Relaxed structures from a DFT study of C at the Σ3 (110) twist grain boundary in bcc Mo

They can include metastable forms and reference structures, such as a clean host or a free molecule. Learned potentials proposed many of the starting structures, and made any amorphous part.

A periodic cell (CMo156), relaxed in r2SCAN with the first 24 atoms held:
157
Lattice="7.7178 5.4573 0 -7.7178 5.4573 0 -1.2939 -1.0299 29.1011" pbc="T T T"
Mo -3.859 4.106 0.008
Mo 3.859 4.106 0.008
Mo -3.859 6.834 0.008
Mo 3.859 6.834 0.008
Mo -1.278 2.285 0.075
Mo 1.276 3.164 0.08
Mo -1.278 5.014 0.075
Mo 6.44 5.014 0.075
Mo -6.442 5.892 0.08
Mo 1.276 5.893 0.08
Mo -1.278 7.742 0.075
Mo 1.276 8.621 0.08
Mo -3.873 1.317 26.81
Mo 1.288 2.204 26.816
Mo -3.873 4.046 26.81
Mo 3.845 4.046 26.81
Mo -6.43 4.932 26.816
Mo 1.288 4.933 26.816
Mo -3.873 6.774 26.81
Mo 1.288 7.661 26.816
Mo -1.293 0.379 26.88
Mo -1.293 3.108 26.88
Mo -1.293 5.836 26.88
Mo -1.293 8.565 26.88
Mo 0.009 1.339 2.279
Mo 2.584 2.254 2.266
Mo -2.565 3.157 2.266
Mo 0.009 4.068 2.279
Mo -5.135 4.982 2.266
Mo 2.583 4.982 2.266
Mo -2.565 5.886 2.266
Mo 5.153 5.886 2.265
Mo 0.009 6.796 2.28
Mo 2.584 7.711 2.266
Mo -2.565 8.615 2.266
Mo 0.009 9.524 2.28
Mo -1.271 2.232 4.489
Mo 1.304 3.136 4.488
Mo -3.842 4.05 4.483
Mo 3.876 4.049 4.483
Mo -1.271 4.961 4.489
Mo 6.447 4.961 4.489
Mo -6.413 5.864 4.488
Mo 1.304 5.865 4.488
Mo -3.842 6.779 4.483
Mo 3.875 6.778 4.482
Mo -1.271 7.689 4.49
Mo 1.304 8.593 4.489
Mo 0.026 1.297 6.711
Mo 2.6 2.207 6.712
Mo -2.551 3.119 6.711
Mo 0.026 4.027 6.711
Mo -5.117 4.935 6.713
Mo 2.6 4.937 6.711
Mo -2.55 5.847 6.713
Mo 5.166 5.847 6.712
Mo 0.025 6.757 6.713
Mo 2.599 7.665 6.712
Mo -2.55 8.576 6.712
Mo 0.025 9.483 6.713
Mo -1.258 2.188 8.931
Mo 1.319 3.094 8.93
Mo -3.828 4.007 8.942
Mo 3.893 4.005 8.938
Mo -1.258 4.92 8.934
Mo 6.46 4.915 8.934
Mo -6.398 5.819 8.936
Mo 1.32 5.824 8.936
Mo -3.824 6.734 8.941
Mo 3.891 6.736 8.938
Mo -1.255 7.647 8.939
Mo 1.318 8.551 8.94
Mo 0.034 1.242 11.133
Mo 0.038 3.983 11.126
Mo 2.619 4.904 11.15
Mo 2.622 2.166 11.15
Mo -2.539 3.075 11.154
Mo -5.101 4.895 11.165
Mo -2.531 5.808 11.168
Mo 5.178 5.799 11.152
Mo 0.039 6.714 11.155
Mo 2.612 7.632 11.161
Mo -2.53 8.533 11.168
Mo 0.037 9.436 11.157
Mo -1.239 2.131 13.314
Mo 1.37 2.996 13.272
Mo -1.243 4.875 13.336
Mo 1.317 5.769 13.341
Mo -3.813 3.993 13.426
Mo 3.917 3.992 13.422
Mo 6.48 4.885 13.37
Mo -6.392 5.753 13.356
Mo -3.794 6.714 13.447
Mo 3.896 6.723 13.412
Mo -1.232 7.616 13.39
Mo 1.32 8.493 13.375
Mo 0.173 3.856 15.369
Mo 0.047 1.264 15.646
Mo -2.538 2.269 15.706
Mo 2.659 3.137 15.72
Mo -5.099 3.16 15.735
Mo 5.166 5.017 15.737
Mo -5.098 5.868 15.728
Mo 2.625 5.894 15.71
Mo 0.016 6.75 15.694
Mo 0.03 9.494 15.677
Mo -2.509 5.018 15.771
Mo -2.553 7.749 15.768
C -0.592 4.966 16.789
Mo -1.263 0.452 17.937
Mo 1.308 2.253 17.923
Mo -1.25 3.204 17.904
Mo -6.415 4.993 17.943
Mo 1.265 5 17.906
Mo 3.877 6.825 17.942
Mo -3.846 4.093 17.964
Mo 3.872 4.107 17.956
Mo -3.887 6.839 17.974
Mo 1.307 7.738 17.959
Mo -1.272 8.687 17.961
Mo -1.396 6.101 18.184
Mo 0 1.369 20.148
Mo -2.562 2.266 20.167
Mo -5.137 3.17 20.174
Mo 2.558 3.191 20.164
Mo -0.002 4.093 20.176
Mo -2.587 4.984 20.217
Mo 5.149 5.011 20.172
Mo -5.153 5.905 20.178
Mo 2.582 5.904 20.174
Mo 0.026 6.836 20.218
Mo -2.604 7.779 20.228
Mo 0.005 9.553 20.175
Mo -1.288 0.434 22.407
Mo -3.858 1.344 22.406
Mo 1.279 2.251 22.397
Mo -1.284 3.153 22.412
Mo -3.861 4.067 22.41
Mo 3.85 4.086 22.415
Mo -6.438 4.98 22.4
Mo 1.284 4.974 22.406
Mo -1.291 5.894 22.424
Mo -3.866 6.806 22.409
Mo 1.291 7.707 22.411
Mo -1.288 8.625 22.42
Mo -0.005 1.324 24.622
Mo -2.573 2.228 24.623
Mo -5.15 3.147 24.611
Mo 2.567 3.143 24.613
Mo -7.723 4.056 24.625
Mo -0.005 4.053 24.622
Mo -2.575 4.957 24.624
Mo 5.144 4.959 24.623
Mo -5.152 5.875 24.613
Mo 2.567 5.874 24.614
Mo -0.006 6.782 24.626
Mo -2.577 7.688 24.626

A periodic cell (CMo156), relaxed in r2SCAN with the first 24 atoms held:
157
Lattice="7.7178 5.4573 0 -7.7178 5.4573 0 -1.2939 -1.0299 29.1011" pbc="T T T"
Mo -3.859 4.106 0.008
Mo 3.859 4.106 0.008
Mo -3.859 6.834 0.008
Mo 3.859 6.834 0.008
Mo -1.278 2.285 0.075
Mo 1.276 3.164 0.08
Mo -1.278 5.014 0.075
Mo 6.44 5.014 0.075
Mo -6.442 5.892 0.08
Mo 1.276 5.893 0.08
Mo -1.278 7.742 0.075
Mo 1.276 8.621 0.08
Mo -3.873 1.317 26.81
Mo 1.288 2.204 26.816
Mo -3.873 4.046 26.81
Mo 3.845 4.046 26.81
Mo -6.43 4.932 26.816
Mo 1.288 4.933 26.816
Mo -3.873 6.774 26.81
Mo 1.288 7.661 26.816
Mo -1.293 0.379 26.88
Mo -1.293 3.108 26.88
Mo -1.293 5.836 26.88
Mo -1.293 8.565 26.88
Mo 0.002 1.341 2.28
Mo 2.576 2.256 2.267
Mo -2.573 3.159 2.265
Mo 0.001 4.069 2.281
Mo -5.142 4.983 2.267
Mo 2.576 4.983 2.267
Mo -2.573 5.889 2.266
Mo 5.145 5.887 2.268
Mo 0.001 6.798 2.28
Mo 2.576 7.712 2.267
Mo -2.573 8.616 2.266
Mo 0 9.527 2.28
Mo -1.287 2.233 4.492
Mo 1.291 3.14 4.492
Mo -3.856 4.053 4.482
Mo 3.862 4.054 4.486
Mo -1.287 4.962 4.489
Mo 6.43 4.962 4.49
Mo -6.429 5.869 4.489
Mo 1.29 5.866 4.489
Mo -3.857 6.782 4.485
Mo 3.861 6.778 4.484
Mo -1.287 7.692 4.49
Mo 1.287 8.594 4.487
Mo 0.001 1.31 6.71
Mo 2.581 2.219 6.716
Mo -2.564 3.122 6.709
Mo 0.004 4.033 6.715
Mo -5.143 4.936 6.703
Mo 2.577 4.937 6.72
Mo -2.57 5.856 6.714
Mo 5.145 5.851 6.72
Mo -0.005 6.748 6.706
Mo 2.578 7.662 6.707
Mo -2.575 8.578 6.723
Mo -0.003 9.485 6.711
Mo -1.276 2.206 8.946
Mo -3.83 3.999 8.903
Mo -1.274 4.93 8.946
Mo 6.426 4.928 8.941
Mo -6.446 5.849 8.903
Mo 1.29 5.822 8.947
Mo -3.857 6.74 8.94
Mo 3.867 6.738 8.944
Mo 1.256 8.513 8.892
Mo 1.296 3.11 8.953
Mo 3.862 4.009 8.97
Mo -1.298 7.644 8.955
Mo -5.256 4.732 10.942
Mo -0.029 9.453 11.149
Mo 0.013 1.283 11.158
Mo 2.611 2.173 11.221
Mo -2.552 3.096 11.165
Mo 0.018 4.008 11.181
Mo 2.595 4.923 11.188
Mo -2.59 5.834 11.22
Mo 5.164 5.841 11.183
Mo 0.014 6.728 11.166
Mo 2.587 7.603 11.165
Mo -2.549 8.579 11.201
C -4.449 5.866 12.335
Mo -1.24 2.219 13.389
Mo 1.318 3.099 13.417
Mo -3.843 4.083 13.43
Mo -1.233 4.943 13.413
Mo 6.481 4.969 13.395
Mo -6.369 5.811 13.354
Mo 1.306 5.81 13.389
Mo 3.89 6.798 13.45
Mo -1.199 7.702 13.406
Mo 1.306 8.536 13.359
Mo 3.904 4.116 13.48
Mo -3.687 6.978 13.754
Mo 0.035 1.385 15.698
Mo -2.546 2.335 15.749
Mo -5.099 3.222 15.735
Mo 0.027 4.112 15.713
Mo 0.049 6.842 15.704
Mo 0.056 9.579 15.676
Mo 2.609 3.249 15.807
Mo -2.548 5.058 15.784
Mo 5.179 5.073 15.767
Mo -5.111 5.962 15.787
Mo 2.612 5.952 15.755
Mo -2.497 7.832 15.853
Mo -1.252 0.48 17.96
Mo 1.31 2.301 17.969
Mo -1.255 3.201 17.963
Mo -3.828 4.12 17.967
Mo 3.884 4.135 17.989
Mo -6.401 5.027 17.956
Mo 1.309 5.035 17.972
Mo -1.249 5.929 17.975
Mo -3.83 6.852 17.996
Mo 3.888 6.855 17.965
Mo 1.318 7.76 17.956
Mo -1.244 8.667 17.975
Mo 0.02 1.369 20.176
Mo -2.549 2.283 20.178
Mo -5.125 3.186 20.179
Mo 2.59 3.188 20.188
Mo -7.693 4.1 20.177
Mo 0.021 4.098 20.179
Mo -2.548 5.008 20.182
Mo 5.17 5.014 20.182
Mo -5.127 5.914 20.185
Mo 2.592 5.919 20.185
Mo 0.023 6.828 20.18
Mo -2.548 7.74 20.189
Mo -1.272 0.437 22.413
Mo -3.845 1.35 22.406
Mo 1.295 2.253 22.406
Mo -1.273 3.164 22.414
Mo -3.846 4.078 22.407
Mo 3.873 4.079 22.408
Mo -6.422 4.981 22.406
Mo 1.295 4.981 22.406
Mo -1.273 5.893 22.415
Mo -3.845 6.807 22.409
Mo 1.296 7.711 22.406
Mo -1.273 8.622 22.415
Mo 0.001 1.326 24.624
Mo -2.567 2.231 24.624
Mo -5.142 3.145 24.613
Mo 2.575 3.146 24.614
Mo -7.716 4.056 24.624
Mo 0.001 4.055 24.624
Mo -2.567 4.96 24.625
Mo 5.151 4.96 24.624
Mo -5.142 5.875 24.614
Mo 2.575 5.875 24.613
Mo 0.002 6.784 24.624
Mo -2.567 7.689 24.625

A periodic cell (CMo156), relaxed in r2SCAN with the first 24 atoms held:
157
Lattice="7.7178 5.4573 0 -7.7178 5.4573 0 -1.2939 -1.0299 29.1011" pbc="T T T"
Mo -3.859 4.106 0.008
Mo 3.859 4.106 0.008
Mo -3.859 6.834 0.008
Mo 3.859 6.834 0.008
Mo -1.278 2.285 0.075
Mo 1.276 3.164 0.08
Mo -1.278 5.014 0.075
Mo 6.44 5.014 0.075
Mo -6.442 5.892 0.08
Mo 1.276 5.893 0.08
Mo -1.278 7.742 0.075
Mo 1.276 8.621 0.08
Mo -3.873 1.317 26.81
Mo 1.288 2.204 26.816
Mo -3.873 4.046 26.81
Mo 3.845 4.046 26.81
Mo -6.43 4.932 26.816
Mo 1.288 4.933 26.816
Mo -3.873 6.774 26.81
Mo 1.288 7.661 26.816
Mo -1.293 0.379 26.88
Mo -1.293 3.108 26.88
Mo -1.293 5.836 26.88
Mo -1.293 8.565 26.88
Mo 0.003 1.363 2.279
Mo 2.577 2.278 2.266
Mo -2.572 3.182 2.266
Mo 0.002 4.092 2.279
Mo -5.141 5.006 2.265
Mo 2.577 5.006 2.265
Mo -2.571 5.911 2.266
Mo 5.147 5.911 2.267
Mo 0.003 6.821 2.279
Mo 2.577 7.735 2.265
Mo -2.571 8.639 2.266
Mo 0.003 9.549 2.279
Mo -1.283 2.279 4.489
Mo 1.293 3.182 4.488
Mo -3.854 4.094 4.482
Mo 3.864 4.095 4.484
Mo -1.283 5.008 4.488
Mo 6.434 5.008 4.489
Mo -6.425 5.911 4.488
Mo 1.293 5.911 4.487
Mo -3.854 6.823 4.482
Mo 3.864 6.823 4.482
Mo -1.283 7.737 4.489
Mo 1.292 8.64 4.487
Mo 0.005 1.367 6.714
Mo 2.582 2.276 6.714
Mo -2.568 3.187 6.708
Mo 0.008 4.095 6.711
Mo -5.136 5.006 6.712
Mo 2.584 5.005 6.711
Mo -2.569 5.917 6.709
Mo 5.149 5.916 6.71
Mo 0.007 6.826 6.71
Mo 2.582 7.734 6.711
Mo -2.569 8.645 6.711
Mo 0.005 9.555 6.713
Mo -1.278 2.278 8.936
Mo 1.299 3.184 8.932
Mo -3.852 4.094 8.934
Mo 3.869 4.097 8.943
Mo -1.277 5.01 8.929
Mo 6.438 5.011 8.94
Mo -6.422 5.915 8.938
Mo 1.298 5.915 8.929
Mo -3.852 6.827 8.941
Mo 3.868 6.825 8.939
Mo -1.277 7.742 8.936
Mo 1.296 8.646 8.928
Mo -2.563 3.185 11.149
Mo 0.026 4.095 11.127
Mo -2.568 5.921 11.132
Mo 0.019 6.844 11.127
Mo 2.579 7.732 11.149
Mo 0.008 1.374 11.157
Mo 2.591 2.274 11.169
Mo -5.147 5.004 11.151
Mo 2.589 5.006 11.159
Mo 5.156 5.915 11.171
Mo -2.56 8.648 11.168
Mo 0.006 9.562 11.159
Mo -1.193 5.052 13.244
Mo -1.269 2.329 13.373
Mo 1.304 3.168 13.366
Mo -3.887 4.063 13.351
Mo 3.871 4.063 13.437
Mo 6.446 5.045 13.379
Mo -6.424 5.913 13.387
Mo 1.315 5.915 13.357
Mo -3.838 6.798 13.404
Mo 3.86 6.789 13.41
Mo -1.27 7.765 13.368
Mo 1.264 8.635 13.357
Mo -2.404 4.591 15.426
Mo 0.031 1.24 15.675
Mo -2.565 2.061 15.725
Mo -5.137 3.015 15.715
Mo 0.079 3.955 15.665
Mo 5.143 4.85 15.741
Mo 2.581 5.764 15.743
Mo 0.023 6.723 15.66
Mo 0.016 9.451 15.681
Mo 2.584 3.048 15.757
Mo -5.072 5.728 15.758
Mo -2.599 7.597 15.76
C -3.179 5.78 16.788
Mo -1.281 3.06 17.928
Mo -3.84 4.013 17.926
Mo -1.322 5.809 17.898
Mo 1.276 7.636 17.936
Mo -1.284 0.343 17.954
Mo 1.245 2.193 17.964
Mo 3.849 4.038 17.969
Mo -6.443 4.904 17.951
Mo 1.273 4.916 17.954
Mo 3.856 6.721 17.953
Mo -1.289 8.551 17.961
Mo -3.989 6.896 18.188
Mo -0.02 1.286 20.176
Mo -2.583 2.203 20.161
Mo -5.152 3.099 20.165
Mo 2.527 3.153 20.23
Mo -0.028 4.028 20.159
Mo -2.584 4.93 20.182
Mo 5.138 4.935 20.184
Mo -5.179 5.816 20.218
Mo 2.556 5.84 20.173
Mo -0.009 6.742 20.169
Mo -2.563 7.675 20.222
Mo -0.004 9.463 20.171
Mo -1.298 0.384 22.409
Mo -3.87 1.299 22.401
Mo 1.265 2.204 22.41
Mo -1.299 3.114 22.405
Mo -3.867 4.017 22.404
Mo 3.847 4.032 22.414
Mo -6.448 4.921 22.411
Mo 1.263 4.939 22.416
Mo -1.296 5.837 22.414
Mo -3.873 6.758 22.417
Mo 1.273 7.655 22.406
Mo -1.291 8.571 22.416
Mo -0.013 1.301 24.626
Mo -2.579 2.202 24.623
Mo -5.155 3.116 24.611
Mo 2.559 3.12 24.616
Mo -7.729 4.031 24.623
Mo -0.013 4.028 24.626
Mo -2.579 4.931 24.622
Mo 5.138 4.933 24.626
Mo -5.156 5.845 24.613
Mo 2.562 5.848 24.614
Mo -0.012 6.759 24.626
Mo -2.579 7.66 24.627

A periodic cell (CMo156), relaxed in r2SCAN with the first 24 atoms held:
157
Lattice="7.7178 5.4573 0 -7.7178 5.4573 0 -1.2939 -1.0299 29.1011" pbc="T T T"
Mo -3.859 4.106 0.008
Mo 3.859 4.106 0.008
Mo -3.859 6.834 0.008
Mo 3.859 6.834 0.008
Mo -1.278 2.285 0.075
Mo 1.276 3.164 0.08
Mo -1.278 5.014 0.075
Mo 6.44 5.014 0.075
Mo -6.442 5.892 0.08
Mo 1.276 5.893 0.08
Mo -1.278 7.742 0.075
Mo 1.276 8.621 0.08
Mo -3.873 1.317 26.81
Mo 1.288 2.204 26.816
Mo -3.873 4.046 26.81
Mo 3.845 4.046 26.81
Mo -6.43 4.932 26.816
Mo 1.288 4.933 26.816
Mo -3.873 6.774 26.81
Mo 1.288 7.661 26.816
Mo -1.293 0.379 26.88
Mo -1.293 3.108 26.88
Mo -1.293 5.836 26.88
Mo -1.293 8.565 26.88
Mo -0.003 1.367 2.28
Mo 2.57 2.28 2.266
Mo -2.578 3.185 2.267
Mo -0.004 4.094 2.279
Mo -5.147 5.01 2.266
Mo 2.571 5.01 2.268
Mo -2.578 5.913 2.266
Mo 5.141 5.913 2.266
Mo -0.004 6.823 2.279
Mo 2.571 7.738 2.266
Mo -2.578 8.643 2.266
Mo -0.003 9.552 2.28
Mo -1.294 2.286 4.492
Mo 1.281 3.19 4.49
Mo -3.867 4.099 4.483
Mo 3.85 4.099 4.483
Mo -1.296 5.013 4.488
Mo 6.422 5.016 4.489
Mo -6.436 5.918 4.491
Mo 1.281 5.914 4.488
Mo -3.868 6.83 4.483
Mo 3.851 6.828 4.486
Mo -1.297 7.74 4.487
Mo 1.281 8.646 4.487
Mo -0.009 1.385 6.717
Mo 2.561 2.284 6.723
Mo -2.585 3.198 6.713
Mo -0.012 4.102 6.719
Mo -5.153 5.019 6.714
Mo 2.563 5.015 6.719
Mo -2.595 5.915 6.703
Mo 5.129 5.933 6.708
Mo -0.015 6.828 6.706
Mo 2.57 7.743 6.711
Mo -2.594 8.65 6.708
Mo -0.015 9.559 6.702
Mo 3.839 4.114 8.943
Mo -1.305 5.017 8.947
Mo 6.395 5.041 8.902
Mo -6.447 5.928 8.935
Mo 1.276 5.924 8.935
Mo 3.852 6.852 8.949
Mo -1.332 7.707 8.891
Mo 1.29 8.641 8.897
Mo -1.297 2.302 8.955
Mo 1.273 3.199 8.958
Mo -3.869 4.117 8.951
Mo -3.886 6.831 8.961
Mo -0.131 9.422 10.938
Mo 0.016 1.388 11.197
Mo 2.574 2.34 11.197
Mo -2.585 3.224 11.19
Mo -0.007 4.138 11.169
Mo -5.183 5.048 11.228
Mo 2.572 5.059 11.172
Mo -2.587 5.944 11.172
Mo 5.132 5.955 11.174
Mo -0.014 6.819 11.152
Mo 2.566 7.765 11.163
Mo -2.616 8.668 11.162
C -7.039 5.078 12.339
Mo -1.278 2.394 13.411
Mo 1.29 3.338 13.398
Mo 3.886 4.159 13.45
Mo -1.278 5.102 13.383
Mo 6.504 5.138 13.371
Mo 1.282 6.005 13.383
Mo 3.873 6.864 13.442
Mo -1.276 7.818 13.37
Mo 1.255 8.713 13.365
Mo -3.841 4.133 13.465
Mo -3.784 6.903 13.46
Mo -6.266 6.266 13.701
Mo -0.006 4.056 15.718
Mo 5.145 4.926 15.736
Mo 2.574 5.803 15.745
Mo 0.005 6.782 15.69
Mo 0.014 9.503 15.722
Mo -0.037 1.324 15.778
Mo -2.603 2.203 15.764
Mo -5.138 3.082 15.758
Mo 2.577 3.061 15.753
Mo -2.551 4.922 15.765
Mo -2.562 7.669 15.758
Mo -5.061 5.79 15.881
Mo -1.294 0.383 17.973
Mo 1.288 2.204 17.976
Mo -1.287 3.113 17.976
Mo -3.846 4 17.994
Mo 3.859 4.013 17.966
Mo -6.436 4.925 17.994
Mo 1.288 4.931 17.954
Mo -1.277 5.84 17.966
Mo 3.858 6.74 17.963
Mo -3.839 6.75 17.995
Mo 1.29 7.655 17.957
Mo -1.275 8.572 17.955
Mo -0.003 1.296 20.184
Mo -2.57 2.201 20.191
Mo -5.144 3.104 20.183
Mo 2.574 3.112 20.183
Mo 0.001 4.023 20.179
Mo -2.567 4.932 20.189
Mo 5.147 4.933 20.18
Mo -5.143 5.836 20.19
Mo 2.572 5.837 20.179
Mo 0.001 6.75 20.174
Mo -2.565 7.663 20.187
Mo -0.001 9.478 20.177
Mo -1.288 0.384 22.415
Mo -3.86 1.297 22.407
Mo 1.281 2.202 22.409
Mo -1.287 3.114 22.416
Mo -3.858 4.026 22.41
Mo 3.858 4.027 22.406
Mo -6.436 4.929 22.408
Mo 1.282 4.931 22.407
Mo -1.285 5.842 22.415
Mo -3.858 6.756 22.408
Mo 1.281 7.658 22.408
Mo -1.288 8.571 22.412
Mo -0.006 1.301 24.625
Mo -2.575 2.203 24.626
Mo -5.151 3.118 24.614
Mo 2.567 3.118 24.613
Mo -7.723 4.03 24.626
Mo -0.005 4.029 24.626
Mo -2.574 4.933 24.625
Mo 5.143 4.932 24.624
Mo -5.15 5.847 24.615
Mo 2.567 5.847 24.613
Mo -0.006 6.758 24.624
Mo -2.574 7.661 24.624

A periodic cell (CMo156), relaxed in r2SCAN with the first 24 atoms held:
157
Lattice="7.7178 5.4573 0 -7.7178 5.4573 0 -1.2939 -1.0299 29.1011" pbc="T T T"
Mo -3.859 4.106 0.008
Mo 3.859 4.106 0.008
Mo -3.859 6.834 0.008
Mo 3.859 6.834 0.008
Mo -1.278 2.285 0.075
Mo 1.276 3.164 0.08
Mo -1.278 5.014 0.075
Mo 6.44 5.014 0.075
Mo -6.442 5.892 0.08
Mo 1.276 5.893 0.08
Mo -1.278 7.742 0.075
Mo 1.276 8.621 0.08
Mo -3.873 1.317 26.81
Mo 1.288 2.204 26.816
Mo -3.873 4.046 26.81
Mo 3.845 4.046 26.81
Mo -6.43 4.932 26.816
Mo 1.288 4.933 26.816
Mo -3.873 6.774 26.81
Mo 1.288 7.661 26.816
Mo -1.293 0.379 26.88
Mo -1.293 3.108 26.88
Mo -1.293 5.836 26.88
Mo -1.293 8.565 26.88
Mo -0.002 1.359 2.28
Mo 2.573 2.273 2.265
Mo -2.576 3.178 2.266
Mo -0.003 4.088 2.279
Mo -5.145 5.002 2.267
Mo 2.572 5.002 2.267
Mo -2.576 5.906 2.265
Mo 5.142 5.907 2.265
Mo -0.002 6.817 2.279
Mo 2.572 7.731 2.266
Mo -2.576 8.635 2.265
Mo -0.002 9.545 2.279
Mo -1.292 2.271 4.488
Mo 1.282 3.175 4.489
Mo -3.864 4.087 4.482
Mo 3.853 4.088 4.481
Mo -1.294 5 4.488
Mo 6.425 5 4.488
Mo -6.435 5.903 4.487
Mo 1.283 5.903 4.488
Mo -3.864 6.817 4.482
Mo 3.854 6.816 4.484
Mo -1.293 7.728 4.488
Mo 1.283 8.631 4.488
Mo -0.009 1.357 6.711
Mo 2.567 2.265 6.71
Mo -2.584 3.177 6.713
Mo -0.007 4.085 6.713
Mo -5.15 4.993 6.71
Mo 2.567 4.994 6.712
Mo -2.583 5.903 6.71
Mo 5.132 5.904 6.709
Mo -0.007 6.811 6.712
Mo 2.568 7.722 6.712
Mo -2.584 8.634 6.709
Mo -0.009 9.541 6.709
Mo -1.302 2.268 8.932
Mo 1.276 3.174 8.934
Mo -3.868 4.082 8.94
Mo 3.846 4.083 8.94
Mo -1.299 4.995 8.94
Mo 6.416 4.994 8.93
Mo -6.443 5.899 8.927
Mo 1.277 5.898 8.94
Mo -3.868 6.815 8.934
Mo 3.846 6.812 8.944
Mo -1.299 7.72 8.927
Mo 1.275 8.624 8.934
Mo -0.031 1.36 11.122
Mo -5.152 4.987 11.13
Mo -2.584 8.63 11.15
Mo -0.024 9.522 11.122
Mo 2.56 2.266 11.15
Mo -2.595 3.175 11.171
Mo -0.01 4.077 11.158
Mo 2.559 4.992 11.173
Mo -2.574 5.902 11.152
Mo 5.123 5.9 11.158
Mo -0.008 6.806 11.159
Mo 2.557 7.718 11.169
Mo -6.536 5.858 13.227
Mo 6.4 4.996 13.348
Mo -1.261 7.737 13.349
Mo -1.306 2.283 13.361
Mo 1.269 3.122 13.38
Mo -3.881 4.094 13.408
Mo 3.856 4.098 13.419
Mo -1.295 4.998 13.383
Mo 1.269 5.87 13.379
Mo -3.834 6.833 13.365
Mo 3.845 6.827 13.443
Mo 1.27 8.608 13.371
Mo -5.322 6.197 15.423
Mo -0.084 1.402 15.656
Mo 2.566 3.269 15.737
Mo -0.035 4.116 15.668
Mo 5.13 5.02 15.74
Mo 2.569 5.937 15.75
Mo -0.021 6.82 15.676
Mo -2.588 7.761 15.712
Mo -0.032 9.547 15.655
Mo -2.593 2.279 15.755
Mo -5.128 3.191 15.769
Mo -2.652 5.048 15.76
C -4.548 5.012 16.789
Mo 1.275 2.277 17.927
Mo -6.404 4.986 17.897
Mo -3.882 6.774 17.929
Mo -1.283 8.613 17.935
Mo -1.281 0.419 17.952
Mo -1.253 3.14 17.964
Mo 3.859 4.069 17.955
Mo 1.276 4.994 17.954
Mo -1.282 5.887 17.953
Mo 3.864 6.751 17.973
Mo 1.281 7.701 17.962
Mo -3.737 3.894 18.189
Mo 0.017 1.306 20.157
Mo -2.534 2.181 20.23
Mo -5.161 3.116 20.222
Mo 2.575 3.131 20.161
Mo 0.009 4.048 20.176
Mo -2.545 4.974 20.218
Mo 5.155 4.951 20.174
Mo -5.141 5.862 20.181
Mo 2.572 5.856 20.184
Mo -0.006 6.786 20.171
Mo -2.572 7.692 20.166
Mo -0.003 9.508 20.169
Mo -1.276 0.389 22.423
Mo -3.854 1.306 22.415
Mo 1.287 2.214 22.399
Mo -1.278 3.124 22.416
Mo -3.852 4.038 22.417
Mo 3.862 4.039 22.402
Mo -6.435 4.948 22.407
Mo 1.286 4.944 22.402
Mo -1.282 5.865 22.418
Mo -3.859 6.778 22.405
Mo 1.277 7.673 22.409
Mo -1.286 8.587 22.413
Mo -0.004 1.307 24.625
Mo -2.571 2.209 24.627
Mo -5.149 3.126 24.616
Mo 2.568 3.127 24.612
Mo -7.722 4.034 24.625
Mo -0.003 4.035 24.625
Mo -2.572 4.941 24.625
Mo 5.144 4.939 24.625
Mo -5.15 5.856 24.611
Mo 2.569 5.853 24.614
Mo -0.004 6.762 24.623
Mo -2.575 7.67 24.623
